Relaxed surfaces of Ta7Ti9N24 (R-3)

Miller indices refer to the conventional cell with roughly a = 13.7 Å, c = 8.3 Å. A slab's termination, or an adsorbate's site, needn't be the most stable one. Unless it was free, the lattice is the bulk crystal's, which may come from another functional.

A (40-41) slab (96 N, 28 Ta and 36 Ti atoms), relaxed in RPBE:
160
Lattice="13.6818 0 0 6.8409 11.9113 0 0 0 25.3425" pbc="T T F"
N 5.082 6.897 7.428
N 3.381 4.077 7.476
N 15.472 6.955 7.468
N 6.71 3.825 7.72
N 17.334 9.952 7.738
N 13.597 4.236 7.796
N 11.845 0.898 7.929
N 8.508 1.183 7.877
N 10.386 3.935 7.898
N 5.33 1.273 7.958
N 12.064 6.705 7.995
N 6.56 9.972 8.031
Ti 17.077 5.948 8.141
Ti 12.177 2.863 8.323
Ta 8.576 3.177 8.288
Ti 16.99 11.847 8.294
Ti 15.384 3.489 8.417
Ta 6.401 5.768 8.378
Ta 15.87 8.731 8.406
Ta 4.811 3.087 8.54
Ta 13.904 6.105 8.543
Ti 5.22 8.661 8.5
Ta 6.835 0.097 8.576
Ti 10.355 5.92 8.606
N 12.163 10.558 8.557
Ti 20.373 11.84 8.569
N 9.865 8.036 8.728
N 8.781 11.243 8.845
Ti 3.701 0.189 8.871
Ta 11.881 8.627 8.85
Ti 8.261 9.153 8.857
N 14.034 2.011 9.091
N 8.392 5.336 9.118
N 15.178 10.594 9.108
N 3.061 2.117 9.259
N 6.909 7.574 9.271
N 13.955 8.245 9.26
N 15.568 5.046 9.494
N 4.987 5.109 9.497
N 17.122 7.822 9.513
N 11.759 3.001 10.248
N 10.328 0.193 10.26
N 8.642 2.848 10.261
N 6.747 0.391 10.487
N 10.622 5.912 10.518
N 20.251 11.696 10.508
N 5.283 2.702 10.674
N 13.34 6 10.681
N 10.576 11.883 10.745
N 11.752 8.765 10.788
N 8.44 9.246 10.8
N 5.344 9.285 10.776
Ta 13.409 1.922 10.964
Ta 8.836 4.87 11.045
Ti 15.43 11.212 10.988
Ta 8.603 11.312 11.006
Ti 9.913 7.795 11.147
Ti 3.438 2.119 11.189
Ti 13.751 7.878 11.171
Ti 12.31 10.705 11.201
Ti 10.29 2.007 11.339
Ta 6.738 7.951 11.273
Ti 15.101 5.208 11.427
Ta 7.086 2.194 11.529
Ti 12.022 4.677 11.471
Ti 17.377 8.155 11.499
Ta 18.453 11.061 11.513
Ta 5.076 4.673 11.555
N 3.156 4.033 11.743
N 5.221 6.704 11.734
N 15.563 7.184 11.696
N 1.554 1.302 11.849
N 8.384 6.681 11.886
N 14.008 9.969 11.877
N 13.762 3.666 11.969
N 7.081 4.244 11.99
N 16.74 10.042 11.976
N 8.722 1.058 12.303
N 11.847 1.167 12.307
N 10.206 3.855 12.292
N 8.675 10.807 13.035
N 11.8 10.915 13.04
N 10.317 8.119 13.05
N 3.783 1.932 13.366
N 13.441 7.73 13.353
N 6.76 8.307 13.374
N 6.514 2.005 13.466
N 12.139 5.293 13.457
N 18.969 10.671 13.493
N 4.96 4.789 13.646
N 15.302 5.27 13.608
N 17.367 7.941 13.599
Ta 2.069 0.913 13.83
Ti 3.146 3.819 13.843
Ta 15.447 7.301 13.787
Ta 13.437 9.78 13.813
Ti 5.422 6.766 13.915
Ti 8.501 7.297 13.871
Ti 10.233 9.966 14.003
Ti 8.213 1.269 14.141
Ta 13.785 4.023 14.07
Ti 6.772 4.096 14.171
Ti 10.61 4.178 14.195
Ti 17.085 9.854 14.154
Ta 11.919 0.662 14.336
Ta 11.687 7.103 14.297
Ti 5.092 0.761 14.355
Ta 7.113 10.052 14.378
N 12.083 2.728 14.542
N 9.947 0.091 14.598
N 15.178 2.688 14.567
N 8.771 3.209 14.554
N 7.183 5.974 14.661
N 15.24 9.272 14.669
N 0.271 0.278 14.835
N 9.901 6.062 14.824
N 13.776 11.583 14.856
N 8.764 8.973 15.094
N 11.881 9.125 15.081
N 10.195 11.781 15.082
N 3.4 4.151 15.83
N 4.955 6.928 15.848
N 15.536 6.865 15.845
N 6.567 3.728 16.082
N 13.614 4.399 16.071
N 17.462 9.856 16.084
N 5.344 1.379 16.235
N 12.131 6.637 16.225
N 6.489 9.962 16.251
N 11.742 0.731 16.497
Ti 12.261 2.821 16.485
Ta 8.642 3.347 16.492
Ti 16.822 11.784 16.471
N 10.658 3.937 16.614
Ti 10.168 6.054 16.736
Ti 0.15 0.134 16.773
N 8.36 1.416 16.786
Ti 15.303 3.313 16.842
Ta 6.619 5.869 16.799
Ta 15.712 8.886 16.802
Ta 13.687 11.877 16.767
Ta 4.653 3.243 16.937
Ti 5.139 8.484 16.925
Ti 3.533 0.127 17.048
Ta 14.122 6.206 16.965
Ti 8.346 9.111 17.019
Ta 11.947 8.797 17.055
Ti 17.127 6.026 17.201
N 13.963 2.001 17.312
N 8.459 5.269 17.347
N 10.137 8.039 17.445
N 15.192 10.701 17.385
N 8.677 11.075 17.413
N 6.925 7.738 17.546
N 12.014 10.791 17.465
N 3.189 2.022 17.605
N 13.812 8.149 17.623
N 5.05 5.018 17.874
N 15.441 5.077 17.915
N 17.142 7.896 17.867

A (40-41) slab with O added as an adsorbate (96 N, 1 O, 28 Ta and 36 Ti atoms), relaxed in RPBE with the first 80 atoms held:
161
Lattice="13.6818 0 0 6.8409 11.9113 0 0 0 25.3425" pbc="T T F"
N 3.381 4.077 6.226
N 5.082 6.897 6.178
N 15.472 6.955 6.218
N 6.71 3.825 6.47
N 13.597 4.236 6.546
N 17.334 9.952 6.488
N 8.508 1.183 6.627
N 10.386 3.935 6.648
N 11.845 0.898 6.679
N 5.33 1.273 6.708
N 12.064 6.705 6.745
N 6.56 9.972 6.781
Ti 17.077 5.948 6.891
Ta 8.576 3.177 7.038
Ti 16.99 11.847 7.044
Ti 12.177 2.863 7.073
Ta 6.401 5.768 7.128
Ti 15.384 3.489 7.167
Ta 15.87 8.731 7.156
Ta 6.835 0.097 7.326
Ta 4.811 3.087 7.29
Ta 13.904 6.105 7.293
Ti 5.22 8.661 7.25
N 12.163 10.558 7.307
Ti 20.373 11.84 7.319
Ti 10.355 5.92 7.356
N 9.865 8.036 7.478
Ti 3.701 0.189 7.621
Ta 11.881 8.627 7.6
Ti 8.261 9.153 7.607
N 8.781 11.243 7.595
N 14.034 2.011 7.841
N 8.392 5.336 7.868
N 15.178 10.594 7.858
N 3.061 2.117 8.009
N 6.909 7.574 8.021
N 13.955 8.245 8.01
N 15.568 5.046 8.244
N 4.987 5.109 8.247
N 17.122 7.822 8.263
N 10.328 0.193 9.01
N 8.642 2.848 9.011
N 11.759 3.001 8.998
N 6.747 0.391 9.237
N 10.622 5.912 9.268
N 20.251 11.696 9.258
N 5.283 2.702 9.424
N 13.34 6 9.431
N 11.752 8.765 9.538
N 5.344 9.285 9.526
N 10.576 11.883 9.495
N 8.44 9.246 9.55
Ta 13.409 1.922 9.714
Ti 15.43 11.212 9.738
Ta 8.836 4.87 9.795
Ta 8.603 11.312 9.756
Ti 3.438 2.119 9.939
Ti 9.913 7.795 9.897
Ti 13.751 7.878 9.921
Ta 6.738 7.951 10.023
Ti 12.31 10.705 9.951
Ti 10.29 2.007 10.089
Ti 12.022 4.677 10.221
Ti 15.101 5.208 10.177
Ti 17.377 8.155 10.249
Ta 7.086 2.194 10.279
Ta 5.076 4.673 10.305
Ta 18.453 11.061 10.263
N 15.563 7.184 10.446
N 3.156 4.033 10.493
N 5.221 6.704 10.484
N 1.554 1.302 10.599
N 8.384 6.681 10.636
N 14.008 9.969 10.627
N 13.762 3.666 10.719
N 7.081 4.244 10.74
N 16.74 10.042 10.726
N 10.206 3.855 11.042
N 8.722 1.058 11.053
N 11.847 1.167 11.057
N 10.323 8.132 11.806
N 11.808 10.953 11.805
N 8.715 10.833 11.861
N 3.783 1.924 12.09
N 13.455 7.749 12.134
N 6.758 8.292 12.147
N 6.5 2.004 12.237
N 12.164 5.294 12.212
N 18.969 10.657 12.259
N 4.954 4.779 12.438
N 15.315 5.29 12.401
N 17.373 7.964 12.37
Ta 15.453 7.309 12.508
Ta 2.075 0.925 12.585
Ti 3.197 3.782 12.609
Ti 8.487 7.253 12.596
Ta 13.472 9.769 12.583
Ta 13.794 4.035 12.734
Ti 5.422 6.8 12.668
Ti 10.184 9.804 12.776
Ti 5.068 0.599 12.87
Ti 8.185 1.273 12.907
Ti 6.764 4.107 12.852
Ti 10.612 4.17 12.888
Ti 17.093 9.863 12.86
Ta 11.927 0.66 13.02
Ta 11.703 7.079 13.058
Ta 7.117 10.049 13.129
N 12.079 2.744 13.298
N 15.189 2.713 13.304
N 8.774 3.195 13.316
N 9.981 0.135 13.373
N 7.198 5.963 13.416
N 15.237 9.339 13.409
N 0.259 0.292 13.583
N 9.922 6.05 13.568
N 8.78 8.937 13.846
N 11.873 9.11 13.83
N 13.636 11.689 13.775
N 3.491 0.08 14.007
N 15.613 6.921 14.609
N 4.971 6.996 14.593
N 6.546 3.697 14.823
N 3.488 3.832 14.768
N 13.631 4.38 14.827
N 17.447 9.878 14.853
N 12.17 6.625 14.954
N 6.511 9.95 14.978
Ti 12.283 2.829 15.202
Ta 8.724 3.331 15.245
Ti 16.865 11.813 15.232
N 11.815 0.73 15.309
Ti 15.195 3.444 15.433
N 10.692 3.888 15.428
Ti 13.752 0.154 15.492
Ta 6.695 5.989 15.535
Ti 10.182 6.043 15.484
N 8.426 1.407 15.572
Ta 15.764 8.887 15.574
Ta 14.15 6.254 15.694
Ti 5.162 8.529 15.662
Ta 13.77 11.82 15.729
Ta 11.977 8.639 15.777
Ti 8.322 9.006 15.787
Ta 4.985 3.548 15.923
Ti 10.327 11.507 15.916
N 14.185 1.964 16.002
Ti 17.087 6.136 15.999
N 8.482 5.257 16.051
N 10.142 7.97 16.199
N 12.086 10.639 16.188
N 15.223 10.696 16.224
N 8.661 10.84 16.299
N 6.907 7.752 16.372
N 13.865 8.119 16.417
N 5.726 1.569 16.704
N 15.468 5.162 16.664
N 5.147 5.268 16.728
N 17.15 7.933 16.675
N 4.561 1.822 17.143
O 3.617 0.93 17.404

A (40-41) slab (96 N, 28 Ta and 36 Ti atoms), relaxed in RPBE with the first 80 atoms held:
160
Lattice="13.6818 0 0 6.8409 11.9113 0 0 0 25.3425" pbc="T T F"
N 3.381 4.077 6.226
N 5.082 6.897 6.178
N 15.472 6.955 6.218
N 6.71 3.825 6.47
N 13.597 4.236 6.546
N 17.334 9.952 6.488
N 8.508 1.183 6.627
N 10.386 3.935 6.648
N 11.845 0.898 6.679
N 5.33 1.273 6.708
N 12.064 6.705 6.745
N 6.56 9.972 6.781
Ti 17.077 5.948 6.891
Ta 8.576 3.177 7.038
Ti 16.99 11.847 7.044
Ti 12.177 2.863 7.073
Ta 6.401 5.768 7.128
Ti 15.384 3.489 7.167
Ta 15.87 8.731 7.156
Ta 6.835 0.097 7.326
Ta 4.811 3.087 7.29
Ta 13.904 6.105 7.293
Ti 5.22 8.661 7.25
N 12.163 10.558 7.307
Ti 20.373 11.84 7.319
Ti 10.355 5.92 7.356
N 9.865 8.036 7.478
Ti 3.701 0.189 7.621
Ta 11.881 8.627 7.6
Ti 8.261 9.153 7.607
N 8.781 11.243 7.595
N 14.034 2.011 7.841
N 8.392 5.336 7.868
N 15.178 10.594 7.858
N 3.061 2.117 8.009
N 6.909 7.574 8.021
N 13.955 8.245 8.01
N 15.568 5.046 8.244
N 4.987 5.109 8.247
N 17.122 7.822 8.263
N 10.328 0.193 9.01
N 8.642 2.848 9.011
N 11.759 3.001 8.998
N 6.747 0.391 9.237
N 10.622 5.912 9.268
N 20.251 11.696 9.258
N 5.283 2.702 9.424
N 13.34 6 9.431
N 11.752 8.765 9.538
N 5.344 9.285 9.526
N 10.576 11.883 9.495
N 8.44 9.246 9.55
Ta 13.409 1.922 9.714
Ti 15.43 11.212 9.738
Ta 8.836 4.87 9.795
Ta 8.603 11.312 9.756
Ti 3.438 2.119 9.939
Ti 9.913 7.795 9.897
Ti 13.751 7.878 9.921
Ta 6.738 7.951 10.023
Ti 12.31 10.705 9.951
Ti 10.29 2.007 10.089
Ti 12.022 4.677 10.221
Ti 15.101 5.208 10.177
Ti 17.377 8.155 10.249
Ta 7.086 2.194 10.279
Ta 5.076 4.673 10.305
Ta 18.453 11.061 10.263
N 15.563 7.184 10.446
N 3.156 4.033 10.493
N 5.221 6.704 10.484
N 1.554 1.302 10.599
N 8.384 6.681 10.636
N 14.008 9.969 10.627
N 13.762 3.666 10.719
N 7.081 4.244 10.74
N 16.74 10.042 10.726
N 10.206 3.855 11.042
N 8.722 1.058 11.053
N 11.847 1.167 11.057
N 10.314 8.14 11.811
N 8.7 10.826 11.848
N 11.813 10.947 11.794
N 3.78 1.928 12.105
N 13.451 7.746 12.134
N 6.763 8.294 12.149
N 6.5 1.996 12.228
N 12.154 5.299 12.212
N 18.97 10.66 12.26
N 4.953 4.789 12.432
N 15.311 5.291 12.4
N 17.374 7.963 12.373
Ta 15.45 7.308 12.511
Ta 2.067 0.93 12.567
Ti 3.187 3.793 12.632
Ti 8.486 7.255 12.598
Ta 13.474 9.763 12.584
Ta 13.785 4.039 12.738
Ti 5.416 6.788 12.672
Ti 5.085 0.597 12.835
Ti 10.175 9.826 12.791
Ti 8.185 1.277 12.91
Ti 6.759 4.115 12.874
Ti 10.603 4.172 12.892
Ti 17.094 9.861 12.865
Ta 11.934 0.664 13.031
Ta 11.69 7.085 13.063
Ta 7.116 10.055 13.121
N 12.07 2.746 13.297
N 15.173 2.71 13.293
N 8.765 3.204 13.326
N 9.983 0.137 13.381
N 7.192 5.963 13.427
N 15.239 9.339 13.407
N 0.265 0.293 13.584
N 9.914 6.06 13.575
N 11.876 9.113 13.833
N 13.636 11.688 13.769
N 3.489 0.016 13.94
N 8.781 8.964 13.866
N 15.597 6.921 14.61
N 4.963 6.967 14.607
N 3.455 3.893 14.734
N 6.488 3.689 14.814
N 13.623 4.387 14.823
N 17.454 9.871 14.855
N 12.156 6.628 14.966
N 6.526 9.947 14.991
Ti 12.28 2.823 15.206
Ti 16.879 11.807 15.237
N 11.823 0.735 15.312
Ta 8.732 3.339 15.26
Ti 15.199 3.461 15.424
N 10.686 3.866 15.441
Ti 0.118 0.166 15.509
Ti 10.167 6.084 15.502
N 8.401 1.412 15.584
Ta 6.662 5.962 15.562
Ta 15.766 8.878 15.581
Ta 14.136 6.261 15.697
Ti 5.155 8.509 15.668
Ta 13.789 11.821 15.723
Ta 11.967 8.656 15.784
Ti 8.264 9.088 15.786
Ti 10.373 11.588 15.84
Ta 4.935 3.483 15.919
N 14.203 1.974 16.011
Ti 17.084 6.102 16.002
N 8.465 5.243 16.052
N 10.14 7.97 16.203
N 12.065 10.664 16.201
N 15.239 10.695 16.227
N 8.67 10.944 16.305
N 6.899 7.746 16.372
N 13.856 8.128 16.418
N 4.346 1.475 16.603
N 5.62 1.55 16.626
N 15.453 5.158 16.667
N 17.148 7.919 16.674
N 5.117 5.207 16.754
